Relaxed surfaces of MgSiAsP (Cc)

Miller indices refer to the conventional cell with roughly a = 8.2 Å, b = 8.2 Å, c = 6.6 Å, beta = 128.4°. A slab's termination, or an adsorbate's site, needn't be the most stable one. Unless it was free, the lattice is the bulk crystal's, which may come from another functional.

A (010) slab (6 As, 6 Mg, 6 P and 6 Si atoms), relaxed in r2SCAN:
24
Lattice="6.5943 0 0 -1.5477 6.5053 0 0 0 24.9701" pbc="T T F"
P -0.51 5.784 6.938
As 3.248 2.282 7.344
Mg 5.667 3.405 7.696
Si 2.845 0 7.76
Mg 0.135 0.007 9.23
As 2.776 5.49 9.212
Si 2.554 3.137 9.42
P 0.397 2.497 9.639
P 3.695 2.487 11.276
Si -0.749 3.161 11.464
As -0.592 5.51 11.543
Mg 1.861 6.469 11.511
As 0.182 2.258 13.428
Mg 2.635 3.216 13.459
Si -1.523 6.413 13.507
P 2.922 5.74 13.695
P -0.377 5.749 15.331
Si 1.78 6.39 15.55
Mg -0.639 3.26 15.74
As 3.55 2.238 15.758
Si 2.071 3.253 17.21
Mg 6.441 0.152 17.274
As 2.474 5.535 17.626
P 0.264 2.532 18.032

A (010) slab (6 As, 6 Mg, 6 P and 6 Si atoms), relaxed in r2SCAN:
24
Lattice="6.5943 0 0 -1.5477 6.5053 0 0 0 24.9077" pbc="T T F"
As 2.564 5.567 6.849
P 0.308 2.636 7.406
Mg 6.403 0.104 7.589
Si 2.315 3.561 7.783
P 3.673 2.419 9.114
Si 5.827 3.131 9.306
Mg 1.824 6.373 9.286
As -0.595 5.46 9.597
As 0.156 2.214 11.287
Mg 2.591 3.169 11.353
P 2.871 5.72 11.538
Si 5.03 6.377 11.528
P -0.426 5.72 13.37
Si 1.733 6.377 13.38
As 3.453 2.214 13.621
Mg -0.706 3.169 13.555
As 2.702 5.46 15.31
Si 2.529 3.131 15.601
Mg -1.473 6.373 15.622
P 0.376 2.419 15.794
Si 5.612 3.561 17.125
Mg 3.105 0.104 17.319
P 3.605 2.636 17.502
As -0.733 5.567 18.059

A (20-1) slab (6 As, 6 Mg, 6 P and 6 Si atoms), relaxed in r2SCAN with the first 8 atoms held:
24
Lattice="6.6405 0 0 -1.5373 6.4601 0 0 0 24.9368" pbc="T T F"
As 2.799 1.534 11.276
Si 0.565 0.81 11.401
Mg 3.177 4.117 11.5
P -1.088 5.022 11.602
As -0.361 1.786 13.334
Si -0.173 4.126 13.459
Mg 3.855 0.819 13.558
P 1.987 4.759 13.661
As -1.092 4.639 6.873
P 3.226 1.733 7.398
Mg 0.883 0.651 7.647
Si 3.643 3.904 7.749
As 2.179 4.977 9.186
Si 3.964 0.866 9.32
Mg -0.278 4.025 9.355
P 6.12 1.5 9.565
As 5.284 4.822 15.352
Si 3.058 4.086 15.543
Mg 0.506 0.924 15.687
P 2.904 1.821 15.768
Si 4.33 0.823 17.138
Mg -0.05 3.916 17.366
As 2.382 5.007 17.605
P 6.143 1.513 17.988

A (221) slab (12 As, 12 Mg, 12 P and 12 Si atoms), relaxed in r2SCAN with the first 16 atoms held:
48
Lattice="5.8216 0 0 0.1046 15.5469 0 0 0 24.3823" pbc="T T F"
As 3.724 7.259 11.062
Si 2.276 1.595 11.211
P 3.445 3.53 11.199
Si 2.242 5.437 11.171
Mg 2.19 9.37 11.211
As 3.96 11.301 11.203
Mg 2.293 13.314 11.263
P 3.777 15.378 11.369
As 0.761 1.646 13.013
Si 5.204 15.371 13.122
Mg 5.048 3.757 13.162
As 0.997 5.688 13.154
Mg 5.152 7.701 13.214
Si 5.239 11.529 13.162
P 0.586 13.463 13.15
P 0.814 9.765 13.32
As 3.845 2.858 6.891
As 4.236 7.003 7.043
P 3.619 14.755 7.142
P 3.877 11.13 7.411
Mg 2.625 5.089 7.646
Si 2.686 1.18 7.747
Mg 2.642 8.903 7.718
Si 2.709 12.912 7.928
Si 5.159 7.188 9.144
As 0.782 12.89 9.114
Mg 5.106 3.392 9.203
P 0.602 9.098 9.233
Si 5.208 10.973 9.216
Mg 5.126 15.007 9.216
As 0.968 1.346 9.287
P 0.796 5.434 9.405
As 3.704 11.582 14.986
As 3.814 0.109 15.059
Si 2.28 5.982 15.121
P 3.46 7.883 15.117
Mg 2.15 2.077 15.215
Si 2.16 9.768 15.19
Mg 2.168 13.688 15.18
P 3.609 4.13 15.269
Si 5.446 4.042 16.43
Si 5.551 0.212 16.577
Mg 5.433 8.126 16.694
Mg 5.594 11.948 16.767
As 0.911 5.847 17.052
P 0.524 2.196 17.212
As 1.29 9.961 17.315
P 0.922 14.151 17.389

A (110) slab (12 As, 12 Mg, 12 P and 12 Si atoms), relaxed in r2SCAN with the first 22 atoms held:
48
Lattice="6.5943 0 0 -1.5477 10.4926 0 0 0 29.6323" pbc="T T F"
Mg 0.006 0.855 11.638
Mg 2.529 6.101 11.638
As 3.409 3.714 12.264
As -0.662 8.96 12.264
Mg 5.827 4.401 12.981
Mg 1.756 9.647 12.981
P 0.314 2.233 13.76
P 2.838 7.479 13.76
Si 2.468 2.747 14.19
Si 4.992 7.993 14.19
P 3.612 0.9 14.813
P -0.459 6.146 14.813
Si 5.765 1.2 15.413
Si 1.694 6.446 15.413
As 2.635 4.349 15.908
As 5.158 9.595 15.908
Mg 5.053 4.888 16.742
Mg 0.982 10.134 16.742
As 5.932 2.501 17.368
As 1.861 7.747 17.368
Mg 1.756 3.187 18.085
Mg 4.279 8.434 18.085
As 0.532 6.031 7.404
Mg 3.029 5.49 8.195
Mg -1.424 10.382 8.391
P 4.406 3.408 8.492
P 0.479 8.26 8.532
Si 2.719 9.212 8.921
Si -0.126 4.202 9.054
P 1.065 2.182 9.488
P 3.705 7.339 9.762
Si 3.264 2.429 10.202
Si -0.739 7.553 10.372
As 4.109 0.277 10.757
As 0.135 5.507 10.958
P 5.441 6.244 18.73
P 2.698 0.962 18.891
Si 4.838 1.596 19.324
Si 0.935 6.736 19.296
P 4.372 10.2 19.947
P 2.211 4.985 20.101
Si 4.497 5.33 20.522
Si 1.449 0.191 20.702
Mg 1.134 2.882 21.231
As 5.077 3.098 21.168
As 0.605 8.276 21.18
Mg 3.333 8.494 21.529
As 5.307 6.9 22.265
